Relaxed structures from a DFT study of these cases:
- a Ge dangling bond (backed by two Ge and one O) with added H near the interface of Al2O3 on Ge(001)
- a Ge dangling bond (backed by two Ge and one O) near the interface of Al2O3 on Ge(001)

They can include metastable forms and reference structures, such as a clean host or a free molecule. Learned potentials proposed many of the starting structures, and made any amorphous part.

A periodic cell (Al52Ge96H4O90), relaxed in r2SCAN:
242
Lattice="11.3521 0 0 0 11.3521 0 0.9681 0.4424 29.8057" pbc="T T T"
O 8.536 8.75 0.089
Ge 5.034 10.579 0.428
Ge 2.073 1.972 0.532
Ge 4.404 4.237 0.483
Ge 7.494 1.43 0.686
Ge 10.609 4.885 0.739
Ge 1.089 6.549 0.808
Ge 7.473 7.451 0.839
Ge 9.892 9.713 0.88
Ge 3.374 0.333 1.897
Ge 5.991 2.944 1.918
Ge 0.317 3.048 1.932
Ge 3.094 5.754 1.957
Ge 5.85 8.811 1.986
Ge 8.867 5.865 2.11
Ge 0.261 8.481 2.076
Ge 8.794 0.077 2.191
Ge 1.78 10.132 3.224
Ge 4.49 7.264 3.339
Ge 10.307 1.564 3.395
Ge 7.361 4.417 3.374
Ge 4.66 1.604 3.508
Ge 1.783 4.321 3.474
Ge 7.359 10.014 3.547
Ge 10.212 7.24 3.63
Ge 0.39 0.147 4.784
Ge 8.827 2.987 4.79
Ge 5.961 5.866 4.787
Ge 3.112 8.695 4.771
Ge 6.01 0.142 4.919
Ge 3.188 2.958 4.912
Ge 0.34 5.758 4.882
Ge 8.797 8.66 4.98
Ge 1.728 7.256 6.244
Ge 1.763 1.531 6.296
Ge 7.447 1.575 6.282
Ge 4.588 4.439 6.262
Ge 10.244 4.369 6.269
Ge 7.375 7.21 6.314
Ge 4.552 10.062 6.255
Ge 10.283 10.118 6.26
Ge 8.876 0.171 7.699
Ge 0.313 2.962 7.687
Ge 6.009 3.005 7.673
Ge 3.16 5.847 7.671
Ge 8.835 5.793 7.691
Ge 0.309 8.657 7.673
Ge 5.973 8.666 7.696
Ge 3.173 11.464 7.703
Ge 4.6 1.56 9.099
Ge 10.272 1.572 9.142
Ge 1.74 4.41 9.095
Ge 7.434 4.383 9.113
Ge 10.252 7.227 9.115
Ge 4.564 7.251 9.104
Ge 1.732 10.061 9.089
Ge 7.435 10.084 9.101
Ge 6.053 0.18 10.535
Ge 3.131 2.945 10.508
Ge 6.009 5.831 10.472
Ge 3.128 8.65 10.503
Ge 8.847 8.658 10.538
Ge 0.358 11.494 10.511
Ge 8.84 2.978 10.55
Ge 11.687 5.821 10.554
Ge 4.588 4.394 11.837
Ge 7.399 7.219 11.931
Ge 4.548 10.099 11.851
Ge 10.294 10.112 11.923
Ge 1.722 1.535 11.999
Ge 7.479 1.566 12.026
Ge 10.285 4.359 11.969
Ge 1.744 7.276 11.991
Ge 5.934 8.694 13.25
Ge 5.98 3.053 13.318
Ge 3.188 5.762 13.282
Ge 8.86 5.808 13.332
Ge 11.696 8.763 13.41
Ge 3.203 11.468 13.376
Ge 8.989 11.512 13.431
Ge 11.589 2.861 13.463
Ge 7.376 10.098 14.602
Ge 4.689 1.518 14.739
Ge 1.775 4.327 14.685
Ge 4.602 7.2 14.681
Ge 10.213 7.321 14.719
Ge 7.502 4.328 14.782
Ge 1.747 10.22 14.951
Ge 10.151 1.633 15.166
Ge 11.686 5.845 15.914
Ge 6.482 0.495 15.988
Ge 6.33 6.06 16.003
Ge 2.865 8.286 16.015
Ge 8.562 8.596 16.045
Ge 3.127 2.81 16.11
Ge 7.941 2.488 16.407
Ge 0.606 0.461 16.599
O 1.534 7.09 16.602
O 7.579 7.188 16.691
O 1.785 1.94 17.116
H 11.03 5.274 17.169
O 6.399 3.154 17.385
O 9.008 9.623 17.37
H 5.988 11.504 17.379
O 3.621 3.566 17.642
O 5.775 5.879 17.712
O 3.304 8.229 17.769
O 6.051 9.02 17.783
O 8.707 2.308 18.093
O 11.79 10.934 18.081
Al 5.266 4.255 18.411
Al 1.917 7.054 18.395
Al 6.571 7.437 18.477
Al 1.843 3.25 18.556
O 1.91 5.285 18.698
Al 4.602 9.002 18.7
Al 7.024 2.394 18.995
O 11.412 3.171 18.971
Al 8.54 9.443 19.046
O 5.724 1.271 19.189
O 1.228 8.279 19.335
O 10.371 6.062 19.417
O 8.06 7.757 19.366
Al 11.724 9.767 19.428
Al 9.879 2.232 19.555
O 6.6 3.942 19.743
O 5.167 7.695 19.708
O 4.385 4.805 19.849
O 4.331 10.357 19.818
O 10.1 9.179 19.877
O 7.632 10.632 19.973
Al 11.056 4.643 20.075
Al 5.934 11.248 20.14
O 2.485 3.074 20.205
Al 2.711 4.982 20.314
Al 9.741 7.395 20.317
O 8.041 1.857 20.372
O 10.218 0.68 20.536
O 1.327 10.71 20.723
O 9.785 3.615 20.785
O 2.957 6.655 21.026
Al 3.061 10.486 21.092
Al 5.618 4.418 21.153
O 1.051 5.034 21.182
Al 8.436 11.651 21.345
Al 4.557 7.512 21.36
Al 8.37 3.067 21.642
Al 11.566 0.454 21.656
O 11.116 7.422 21.725
Al 2.711 2.414 21.842
O 5.612 6.086 21.794
Al 1.356 6.684 21.834
O 8.716 7.01 21.824
O 6.218 11.483 21.921
O 3.44 0.669 21.983
O 3.505 9.029 22.025
O 4.564 3.269 22.06
O 6.176 8.476 22.175
O 0.949 1.903 22.302
Al 7.041 6.955 22.32
O 7.249 4.191 22.361
O 8.752 1.61 22.602
O 8.444 10.311 22.662
Al 4.9 0.617 23.031
Al 9.997 7.117 23.047
Al 6.723 9.842 23.136
O 11.227 10.899 23.161
O 2.558 3.26 23.476
O 1.702 6.691 23.508
Al 4.28 3.457 23.808
Al 3.838 9.09 23.778
O 5.102 10.404 23.874
Al 0.881 2.695 24.03
O 7.382 6.425 23.983
Al 9.713 10.243 23.956
Al 7.096 4.569 24.119
O 10.364 5.791 24.212
O 9.966 8.461 24.187
O 4.821 1.826 24.306
Al 8.845 1.817 24.308
O 10.272 2.885 24.417
O 4.412 7.609 24.395
O 5.287 4.765 24.535
O 7.356 2.747 24.599
O 2.569 10.032 24.646
Al 1.02 10.914 24.557
Al 12.126 5.931 24.67
O 7.119 9.109 24.856
O 1.303 1.237 25.039
O 9.006 11.545 25.009
O 0.852 4.245 25.16
Al 9.934 4.403 25.38
Al 4.896 6.345 25.436
Al 7.644 7.46 25.392
O 11.221 10.056 25.597
O 8.153 4.702 25.685
Al 10.718 8.254 25.938
Al 5.174 1.468 26.051
O 12.027 6.98 26.102
O 6.573 11.724 26.203
Al 6.414 9.968 26.296
Al 7.302 3.236 26.353
O 9.049 7.627 26.425
Al 3.229 10.154 26.373
O 3.716 0.584 26.455
O 6.333 6.884 26.482
O 2.759 3.103 26.639
Al 2.116 1.445 26.739
O 3.765 5.883 26.718
O 5.65 2.975 26.833
Al 8.391 11.664 26.755
O 8.509 2.135 26.931
Al 0.905 3.844 26.94
O 10.446 4.05 27.039
O 2.741 8.514 26.967
O 4.864 9.6 26.968
O 1.692 10.982 27.233
Al 2.138 6.834 27.256
O 7.913 9.948 27.345
Al 11.268 10.56 27.442
O 11.94 2.17 27.481
Al 3.458 4.349 27.606
O 9.988 11.734 27.585
O 10.72 8.891 27.665
Al 10.145 2.271 27.766
O 1.766 5.089 27.855
Al 8.99 8.655 27.958
Al 6.396 6.825 28.289
Al 3.878 8.615 28.433
O 6.254 5.187 28.881
O 8.006 7.454 28.916
H 5.553 10.531 28.884
O 2.608 1.372 29.008
O 2.553 7.319 28.968
Al 2.138 11.051 29
O 5.247 7.793 29.076
H 10.991 5.045 29.176
O 11.775 10.791 29.31
O 9.628 2.599 29.436
O 3.956 3.784 29.365
O 3.296 9.923 29.457
O 7.338 0.747 29.669

A periodic cell (Al52Ge96H5O90, charge -1), relaxed in r2SCAN:
243
Lattice="11.3521 0 0 0 11.3521 0 0.9681 0.4424 29.8057" pbc="T T T"
O 8.524 8.751 0.074
Ge 5.023 10.575 0.414
Ge 2.062 1.96 0.521
Ge 4.401 4.236 0.482
Ge 7.48 1.429 0.684
Ge 10.6 4.89 0.733
Ge 1.082 6.55 0.81
Ge 7.465 7.448 0.833
Ge 9.88 9.713 0.877
Ge 3.36 0.319 1.886
Ge 5.982 2.942 1.917
Ge 0.302 3.045 1.918
Ge 3.083 5.75 1.956
Ge 5.83 8.805 1.971
Ge 8.857 5.862 2.106
Ge 0.247 8.48 2.072
Ge 8.777 0.075 2.188
Ge 1.759 10.131 3.224
Ge 4.474 7.262 3.338
Ge 10.289 1.566 3.39
Ge 7.347 4.417 3.373
Ge 4.644 1.593 3.493
Ge 1.767 4.317 3.463
Ge 7.331 10.01 3.533
Ge 10.201 7.239 3.625
Ge 0.363 0.144 4.781
Ge 8.809 2.986 4.792
Ge 5.94 5.856 4.786
Ge 3.088 8.69 4.769
Ge 5.987 0.136 4.917
Ge 3.171 2.947 4.886
Ge 0.332 5.761 4.88
Ge 8.772 8.659 4.954
Ge 4.558 4.417 6.249
Ge 10.24 10.111 6.245
Ge 1.742 1.539 6.277
Ge 7.423 1.572 6.284
Ge 10.229 4.373 6.264
Ge 7.363 7.209 6.294
Ge 1.71 7.257 6.259
Ge 4.524 10.059 6.256
Ge 3.154 0.142 7.692
Ge 8.846 0.165 7.698
Ge 0.296 2.963 7.681
Ge 5.981 2.998 7.673
Ge 3.152 5.831 7.667
Ge 8.817 5.797 7.685
Ge 0.269 8.671 7.667
Ge 5.976 8.669 7.677
Ge 1.665 10.139 9.049
Ge 4.587 1.55 9.12
Ge 10.24 1.579 9.13
Ge 1.711 4.407 9.1
Ge 7.425 4.372 9.103
Ge 4.621 7.207 9.062
Ge 10.22 7.23 9.121
Ge 7.386 10.101 9.111
H 1.858 7.367 9.231
Ge 2.794 8.334 10.196
Ge 11.673 0.179 10.514
Ge 3.095 2.936 10.51
Ge 8.79 2.946 10.54
Ge 6.029 5.821 10.472
Ge 8.783 8.65 10.529
Ge 11.633 5.796 10.566
Ge 5.952 11.461 10.587
Ge 4.34 9.933 11.726
Ge 4.562 4.405 11.813
Ge 10.237 10.116 11.882
Ge 1.701 1.528 12.031
Ge 7.412 1.539 12.001
Ge 10.232 4.331 11.953
Ge 1.655 7.238 12.047
Ge 7.349 7.229 11.975
Ge 5.823 8.705 13.248
Ge 5.929 3.04 13.299
Ge 3.181 5.773 13.279
Ge 8.822 5.778 13.327
Ge 11.617 8.782 13.384
Ge 3.176 11.398 13.352
Ge 8.939 11.506 13.409
Ge 11.547 2.866 13.465
Ge 1.8 4.306 14.65
Ge 7.331 10.079 14.584
Ge 4.642 1.484 14.709
Ge 4.487 7.225 14.745
Ge 10.18 7.307 14.692
Ge 7.441 4.323 14.775
Ge 1.66 10.178 14.915
Ge 10.126 1.609 15.147
Ge 11.764 5.887 15.827
Ge 6.45 0.498 15.963
Ge 6.252 6.062 15.983
Ge 8.542 8.579 16.024
Ge 3.111 2.783 16.101
Ge 2.781 8.369 16.143
Ge 7.947 2.467 16.357
Ge 0.575 0.432 16.564
O 7.458 7.237 16.692
O 1.492 7.068 16.828
H 11.044 5.198 17.002
O 1.773 1.899 17.099
O 6.374 3.137 17.382
O 9.093 9.501 17.379
H 5.946 11.511 17.354
O 3.575 9.121 17.476
O 3.578 3.544 17.652
O 5.764 5.847 17.718
O 8.706 2.324 18.056
O 11.709 10.993 18.088
O 6.476 9.157 18.203
Al 5.246 4.22 18.388
Al 6.601 7.344 18.531
Al 1.847 3.137 18.565
Al 0.99 6.758 18.581
Al 4.782 9.174 18.686
O 1.682 5.086 18.815
Al 7.048 2.413 18.97
O 11.415 3.053 18.98
Al 8.341 9.369 18.982
O 5.769 1.288 19.239
O 1.269 8.316 19.211
O 10.749 6.206 19.33
O 8.134 7.573 19.394
Al 11.696 9.774 19.38
Al 9.867 2.217 19.524
O 5.059 7.674 19.575
O 6.618 3.955 19.735
O 4.366 4.767 19.829
O 10.059 9.162 19.835
O 4.455 10.391 19.928
Al 11.204 4.576 20.025
O 7.704 10.654 20.048
O 2.491 3.004 20.226
Al 6.021 11.292 20.218
O 8.108 1.882 20.342
Al 2.708 4.919 20.331
Al 9.781 7.432 20.322
O 10.264 0.693 20.553
O 9.768 3.737 20.675
O 1.358 10.694 20.698
Al 5.623 4.42 21.132
O 2.959 6.566 21.088
Al 3.095 10.471 21.086
O 1.057 4.961 21.287
Al 4.527 7.49 21.261
Al 8.548 11.664 21.343
Al 8.403 3.119 21.595
Al 11.618 0.438 21.65
O 5.652 6.118 21.702
O 11.167 7.38 21.721
O 8.776 6.967 21.816
Al 2.725 2.385 21.871
Al 1.396 6.612 21.922
O 3.446 0.647 22.02
O 3.511 8.985 22.003
O 6.262 11.515 21.997
O 4.573 3.289 22.064
O 6.246 8.508 22.112
O 0.966 1.892 22.325
O 7.265 4.209 22.343
Al 7.073 6.972 22.28
O 8.811 1.671 22.571
O 8.502 10.336 22.675
Al 4.905 0.596 23.065
Al 10.037 7.099 23.053
Al 6.761 9.867 23.108
O 11.268 10.887 23.156
O 2.578 3.247 23.497
O 1.718 6.704 23.587
Al 4.3 3.455 23.812
Al 3.851 9.06 23.759
O 5.109 10.371 23.871
Al 0.899 2.688 24.05
O 7.396 6.436 23.953
Al 9.756 10.245 23.973
Al 7.114 4.579 24.1
O 10.382 5.779 24.228
O 10 8.45 24.178
O 4.829 1.823 24.318
Al 8.863 1.83 24.283
O 10.293 2.888 24.432
O 4.437 7.591 24.384
O 5.308 4.767 24.526
O 7.372 2.755 24.58
O 2.584 10.012 24.637
Al 1.044 10.91 24.56
Al 12.131 5.919 24.722
O 7.142 9.115 24.836
O 9.023 11.564 24.999
O 1.319 1.229 25.056
O 0.875 4.234 25.181
Al 9.935 4.396 25.392
Al 4.906 6.336 25.437
Al 7.649 7.463 25.372
O 11.214 10.062 25.585
O 8.158 4.709 25.676
Al 10.72 8.251 25.942
Al 5.174 1.465 26.06
O 12.018 6.973 26.141
O 6.578 11.726 26.186
Al 7.304 3.237 26.336
Al 6.423 9.967 26.273
O 9.049 7.632 26.413
Al 3.243 10.138 26.363
O 3.723 0.571 26.459
O 6.346 6.877 26.468
O 2.767 3.09 26.659
O 3.772 5.871 26.714
Al 8.394 11.672 26.741
Al 2.125 1.434 26.767
O 5.655 2.976 26.823
O 8.508 2.142 26.927
O 4.878 9.589 26.948
Al 0.913 3.833 26.959
O 10.452 4.051 27.048
O 2.756 8.499 26.958
O 1.694 10.964 27.226
Al 2.146 6.826 27.269
O 7.918 9.953 27.327
Al 11.267 10.566 27.443
O 11.937 2.162 27.491
Al 3.469 4.342 27.614
O 9.986 11.737 27.58
O 10.718 8.898 27.659
Al 10.141 2.271 27.772
O 1.778 5.082 27.863
Al 8.987 8.659 27.956
Al 6.404 6.816 28.277
Al 3.886 8.606 28.428
O 6.242 5.18 28.867
O 8.009 7.447 28.901
H 5.552 10.537 28.863
O 2.612 1.357 28.984
O 2.559 7.317 28.968
Al 2.138 11.035 28.998
O 5.258 7.789 29.06
H 10.984 5.064 29.166
O 11.773 10.79 29.305
O 9.617 2.6 29.434
O 3.959 3.771 29.361
O 3.304 9.915 29.444
O 7.327 0.748 29.656

A periodic cell (Al52Ge96H5O90, net moment 1 μB), relaxed in r2SCAN:
243
Lattice="11.3521 0 0 0 11.3521 0 0.9681 0.4424 29.8057" pbc="T T T"
O 8.519 8.752 0.07
Ge 5.019 10.574 0.402
Ge 2.058 1.966 0.504
Ge 4.396 4.233 0.47
Ge 7.481 1.427 0.681
Ge 10.59 4.88 0.737
Ge 1.074 6.542 0.81
Ge 7.471 7.442 0.826
Ge 9.873 9.706 0.869
Ge 3.356 0.335 1.866
Ge 5.98 2.949 1.918
Ge 0.306 3.045 1.925
Ge 3.07 5.722 1.962
Ge 5.833 8.802 1.958
Ge 8.869 5.87 2.126
Ge 0.226 8.471 2.081
Ge 8.779 0.07 2.192
Ge 1.748 10.146 3.163
Ge 4.464 7.256 3.297
Ge 10.285 1.566 3.388
Ge 7.345 4.423 3.373
Ge 4.639 1.598 3.483
Ge 1.727 4.339 3.49
Ge 7.325 10.01 3.524
Ge 10.224 7.219 3.665
Ge 3.099 8.738 4.687
Ge 0.36 0.131 4.776
Ge 8.823 3.007 4.799
Ge 5.917 5.86 4.786
Ge 5.993 0.153 4.914
Ge 3.148 2.942 4.881
Ge 0.46 5.883 4.999
Ge 8.76 8.647 4.958
Ge 4.557 4.392 6.245
Ge 10.264 4.418 6.22
Ge 4.52 10.072 6.215
Ge 10.21 10.122 6.244
Ge 1.726 1.528 6.28
Ge 7.43 1.589 6.271
Ge 7.338 7.204 6.301
Ge 1.953 7.52 6.504
H 2.94 8.458 7.448
Ge 8.815 0.163 7.698
Ge 0.254 2.952 7.666
Ge 5.97 2.98 7.675
Ge 3.147 5.737 7.713
Ge 8.798 5.769 7.668
Ge 5.913 8.65 7.676
Ge 11.534 8.686 7.714
Ge 3.127 11.452 7.688
Ge 4.543 1.539 9.095
Ge 10.228 1.557 9.124
Ge 1.69 4.348 9.102
Ge 7.399 4.371 9.096
Ge 4.528 7.214 9.091
Ge 10.162 7.213 9.12
Ge 1.677 10.059 9.079
Ge 7.367 10.06 9.083
Ge 3.085 2.915 10.537
Ge 8.795 2.958 10.537
Ge 5.991 5.823 10.475
Ge 11.639 5.807 10.532
Ge 3.084 8.629 10.481
Ge 8.758 8.643 10.55
Ge 5.989 11.501 10.539
Ge 11.672 11.502 10.515
Ge 4.557 4.39 11.819
Ge 10.243 4.344 11.944
Ge 4.488 10.065 11.863
Ge 10.22 10.114 11.88
Ge 1.676 1.516 12.026
Ge 7.42 1.553 12.006
Ge 7.335 7.207 11.971
Ge 1.688 7.266 11.962
Ge 5.924 3.034 13.314
Ge 3.164 5.772 13.255
Ge 8.824 5.777 13.332
Ge 5.847 8.663 13.312
Ge 11.61 8.76 13.352
Ge 3.129 11.418 13.403
Ge 8.933 11.507 13.42
Ge 11.542 2.87 13.468
Ge 1.794 4.313 14.645
Ge 7.337 10.084 14.605
Ge 4.642 1.481 14.729
Ge 10.187 7.301 14.689
Ge 7.449 4.318 14.77
Ge 4.457 7.201 14.756
Ge 1.629 10.142 14.916
Ge 10.117 1.62 15.14
Ge 11.755 5.876 15.84
Ge 6.433 0.478 15.994
Ge 6.254 6.053 15.99
Ge 8.549 8.574 16.03
Ge 3.102 2.788 16.104
Ge 2.762 8.351 16.166
Ge 7.904 2.466 16.389
Ge 0.563 0.436 16.575
O 7.458 7.234 16.673
O 1.483 7.054 16.838
H 11.03 5.182 17.006
O 1.763 1.903 17.091
O 6.37 3.131 17.379
O 9.093 9.499 17.38
H 5.919 11.511 17.386
O 3.571 9.124 17.472
O 3.578 3.542 17.647
O 5.769 5.843 17.719
O 8.696 2.313 18.063
O 11.705 10.994 18.09
O 6.468 9.147 18.195
Al 5.239 4.219 18.399
Al 6.591 7.342 18.548
Al 1.835 3.14 18.576
Al 0.987 6.751 18.601
Al 4.776 9.171 18.691
O 1.682 5.08 18.814
Al 7.043 2.405 18.991
O 11.404 3.051 18.982
Al 8.343 9.364 18.989
O 5.768 1.273 19.225
O 1.268 8.32 19.201
O 10.745 6.198 19.334
O 8.133 7.568 19.389
Al 11.693 9.773 19.392
Al 9.861 2.21 19.54
O 5.051 7.67 19.576
O 6.6 3.951 19.727
O 4.358 4.768 19.831
O 10.056 9.155 19.835
O 4.449 10.389 19.928
Al 11.193 4.57 20.039
O 7.699 10.649 20.047
O 2.486 2.999 20.227
Al 6.015 11.286 20.223
Al 2.703 4.916 20.34
Al 9.779 7.427 20.329
O 8.099 1.881 20.357
O 10.255 0.686 20.554
O 9.763 3.728 20.687
O 1.351 10.693 20.699
Al 5.619 4.417 21.139
O 2.951 6.566 21.087
Al 3.089 10.469 21.092
O 1.054 4.958 21.289
Al 4.521 7.49 21.27
Al 8.536 11.654 21.356
Al 8.406 3.108 21.619
Al 11.61 0.435 21.657
O 5.649 6.116 21.699
O 11.163 7.374 21.72
O 8.771 6.963 21.815
Al 2.718 2.381 21.875
Al 1.392 6.609 21.931
O 3.445 0.645 22.02
O 3.506 8.983 22.004
O 6.263 11.518 21.996
O 4.564 3.288 22.064
O 6.24 8.505 22.108
O 0.959 1.89 22.325
O 7.256 4.202 22.342
Al 7.068 6.97 22.283
O 8.815 1.658 22.582
O 8.496 10.326 22.679
Al 4.904 0.594 23.067
Al 10.032 7.093 23.056
Al 6.757 9.857 23.115
O 11.263 10.881 23.158
O 2.571 3.244 23.498
O 1.716 6.7 23.593
Al 4.292 3.452 23.815
Al 3.845 9.058 23.761
O 5.106 10.368 23.868
O 7.393 6.43 23.952
Al 9.753 10.239 23.978
Al 0.893 2.685 24.054
Al 7.109 4.575 24.103
O 10.379 5.774 24.229
O 9.997 8.445 24.179
O 4.826 1.822 24.318
Al 8.861 1.823 24.295
O 10.289 2.885 24.435
O 4.438 7.588 24.376
O 5.303 4.764 24.524
O 7.369 2.752 24.58
O 2.58 10.007 24.639
Al 1.04 10.904 24.562
Al 12.127 5.914 24.726
O 7.137 9.109 24.838
O 9.019 11.556 25.004
O 1.313 1.224 25.056
O 0.87 4.23 25.184
Al 9.932 4.393 25.396
Al 4.901 6.335 25.434
Al 7.646 7.457 25.373
O 11.21 10.058 25.586
O 8.153 4.706 25.678
Al 10.719 8.246 25.943
Al 5.17 1.462 26.061
O 12.016 6.967 26.144
O 6.574 11.722 26.188
Al 7.299 3.235 26.339
Al 6.419 9.963 26.275
O 9.047 7.628 26.412
Al 3.239 10.133 26.365
O 3.719 0.565 26.457
O 6.341 6.874 26.467
O 2.763 3.085 26.652
O 3.768 5.87 26.711
Al 8.389 11.667 26.745
Al 2.123 1.429 26.766
O 5.649 2.974 26.825
O 8.505 2.138 26.926
Al 0.91 3.829 26.961
O 2.753 8.495 26.963
O 4.875 9.585 26.952
O 10.449 4.047 27.052
O 1.691 10.958 27.227
Al 2.143 6.821 27.271
O 7.913 9.949 27.329
Al 11.263 10.562 27.441
O 11.935 2.157 27.492
Al 3.469 4.337 27.602
O 9.981 11.732 27.586
O 10.716 8.894 27.659
Al 10.14 2.267 27.769
O 1.778 5.076 27.867
Al 8.984 8.655 27.949
Al 6.402 6.815 28.275
Al 3.886 8.602 28.43
H 5.552 10.541 28.847
O 6.247 5.177 28.865
O 8.009 7.444 28.898
O 2.614 1.352 28.975
O 2.555 7.314 28.974
Al 2.137 11.03 28.997
O 5.257 7.782 29.065
H 10.968 5.055 29.172
O 3.962 3.769 29.349
O 11.772 10.786 29.307
O 9.618 2.597 29.436
O 3.306 9.913 29.449
O 7.327 0.749 29.66
